Relaxed surfaces of TiTaCu2 (P4/nmm)

Miller indices refer to the conventional cell with roughly a = 3.2 Å, c = 11.6 Å. A slab's termination, or an adsorbate's site, needn't be the most stable one. Unless it was free, the lattice is the bulk crystal's, which may come from another functional.

A (001) slab (4 Cu, 2 Ta and 2 Ti atoms), relaxed in r2SCAN:
8
Lattice="3.1582 0 0 0 3.1582 0 0 0 25.3662" pbc="T T F"
Cu 2.369 2.369 7.604
Cu 0.79 0.79 8.693
Ti 2.369 2.369 10.154
Ta 0.79 0.79 11.83
Ta 2.369 2.369 13.537
Ti 0.79 0.79 15.213
Cu 2.369 2.369 16.673
Cu 0.79 0.79 17.762

A (001) slab with H added as an adsorbate (16 Cu, 1 H, 8 Ta and 8 Ti atoms), relaxed in r2SCAN with the first 16 atoms held:
33
Lattice="6.3164 0 0 0 6.3164 0 0 0 25.3662" pbc="T T F"
Cu 2.369 2.369 6.354
Cu 5.527 2.369 6.354
Cu 2.369 5.527 6.354
Cu 5.527 5.527 6.354
Cu 0.79 0.79 7.443
Cu 3.948 0.79 7.443
Cu 0.79 3.948 7.443
Cu 3.948 3.948 7.443
Ti 2.369 2.369 8.904
Ti 5.527 2.369 8.904
Ti 2.369 5.527 8.904
Ti 5.527 5.527 8.904
Ta 0.79 0.79 10.58
Ta 3.948 0.79 10.58
Ta 0.79 3.948 10.58
Ta 3.948 3.948 10.58
Ta 2.369 2.358 12.295
Ta 5.527 2.368 12.279
Ta 2.369 5.543 12.283
Ta 5.527 5.521 12.273
Ti 0.808 3.953 13.937
Ti 3.93 3.953 13.937
Ti 0.748 0.79 13.978
Ti 3.989 0.79 13.978
Cu 5.527 5.301 15.432
Cu 2.369 5.727 15.415
Cu 5.527 2.536 15.45
Cu 2.369 2.192 15.551
Cu 0.533 0.709 16.509
Cu 4.204 0.709 16.509
Cu 0.985 4.002 16.543
Cu 3.752 4.002 16.543
H 2.369 3.198 17.08

A (001) slab with H added as an adsorbate (16 Cu, 1 H, 8 Ta and 8 Ti atoms), relaxed in r2SCAN with the first 16 atoms held:
33
Lattice="6.3164 0 0 0 6.3164 0 0 0 25.3662" pbc="T T F"
Cu 2.369 2.369 6.354
Cu 5.527 2.369 6.354
Cu 2.369 5.527 6.354
Cu 5.527 5.527 6.354
Cu 0.79 0.79 7.443
Cu 3.948 0.79 7.443
Cu 0.79 3.948 7.443
Cu 3.948 3.948 7.443
Ti 2.369 2.369 8.904
Ti 5.527 2.369 8.904
Ti 2.369 5.527 8.904
Ti 5.527 5.527 8.904
Ta 0.79 0.79 10.58
Ta 3.948 0.79 10.58
Ta 0.79 3.948 10.58
Ta 3.948 3.948 10.58
Ta 5.527 5.527 12.248
Ta 2.369 2.369 12.327
Ta 5.527 2.369 12.281
Ta 2.369 5.527 12.281
Ti 0.757 0.757 13.96
Ti 3.98 0.757 13.96
Ti 0.757 3.98 13.96
Ti 3.98 3.98 13.96
Cu 2.369 2.369 15.391
Cu 5.527 2.369 15.408
Cu 2.369 5.527 15.408
Cu 5.527 5.527 15.532
Cu 0.837 0.837 16.537
Cu 3.9 0.837 16.537
Cu 0.837 3.9 16.537
Cu 3.9 3.9 16.537
H 2.369 2.369 17.01

A (001) slab (16 Cu, 8 Ta and 8 Ti atoms), relaxed in r2SCAN with the first 16 atoms held:
32
Lattice="6.3164 0 0 0 6.3164 0 0 0 25.3662" pbc="T T F"
Cu 2.369 2.369 6.354
Cu 5.527 2.369 6.354
Cu 2.369 5.527 6.354
Cu 5.527 5.527 6.354
Cu 0.79 0.79 7.443
Cu 3.948 0.79 7.443
Cu 0.79 3.948 7.443
Cu 3.948 3.948 7.443
Ti 2.369 2.369 8.904
Ti 5.527 2.369 8.904
Ti 2.369 5.527 8.904
Ti 5.527 5.527 8.904
Ta 0.79 0.79 10.58
Ta 3.948 0.79 10.58
Ta 0.79 3.948 10.58
Ta 3.948 3.948 10.58
Ta 2.369 2.359 12.284
Ta 5.527 2.381 12.285
Ta 2.369 5.536 12.284
Ta 5.527 5.515 12.285
Ti 0.757 0.79 13.955
Ti 3.981 0.79 13.955
Ti 0.823 3.948 13.958
Ti 3.914 3.948 13.958
Cu 2.369 2.21 15.434
Cu 5.527 2.524 15.432
Cu 5.527 5.372 15.432
Cu 2.369 5.685 15.434
Cu 0.579 0.79 16.503
Cu 4.158 0.79 16.503
Cu 1 3.948 16.502
Cu 3.737 3.948 16.502
